Relaxed surfaces of GdGe7Te20Bi7Mn (Cm)

Miller indices refer to the conventional cell with roughly a = 15.0 Å, b = 8.6 Å, c = 17.4 Å, beta = 90.2°. A slab's termination, or an adsorbate's site, needn't be the most stable one. Unless it was free, the lattice is the bulk crystal's, which may come from another functional.

A (001) slab (7 Bi, 1 Gd, 7 Ge, 1 Mn and 20 Te atoms, net moment 12 μB), relaxed in r2SCAN+rVV10 with the first 12 atoms held:
36
Lattice="8.5914 0 0 -4.2957 7.4647 0 0 0 29.8718" pbc="T T F"
Ge 4.296 0.226 13.159
Ge -2.152 3.799 13.163
Ge 2.152 3.799 13.163
Gd 4.296 7.461 13.302
Te 4.296 2.48 14.946
Te 0 2.578 15.017
Te -2.086 6.161 15.017
Te 2.086 6.161 15.017
Ge 4.296 5.127 16.631
Ge 2.188 1.337 16.656
Ge 6.403 1.337 16.656
Mn 0 4.974 16.716
Te 0 0.023 7.696
Te 4.296 0.119 7.744
Te 2.247 3.697 7.746
Te 6.345 3.697 7.746
Ge 4.296 2.505 9.302
Bi 0 2.58 9.406
Bi -2.143 6.256 9.395
Bi 2.143 6.256 9.395
Te 2.198 1.288 11.552
Te 6.393 1.288 11.552
Te 4.296 4.918 11.559
Te 0 4.972 11.57
Te -2.12 3.729 18.284
Te 2.12 3.729 18.284
Te 0 7.427 18.281
Te 4.296 7.456 18.322
Bi 0 2.534 20.405
Bi 4.296 2.484 20.43
Bi -2.155 6.242 20.418
Bi 2.155 6.242 20.418
Te 2.148 1.232 22.158
Te 6.443 1.232 22.158
Te 0 4.967 22.171
Te 4.296 4.954 22.16
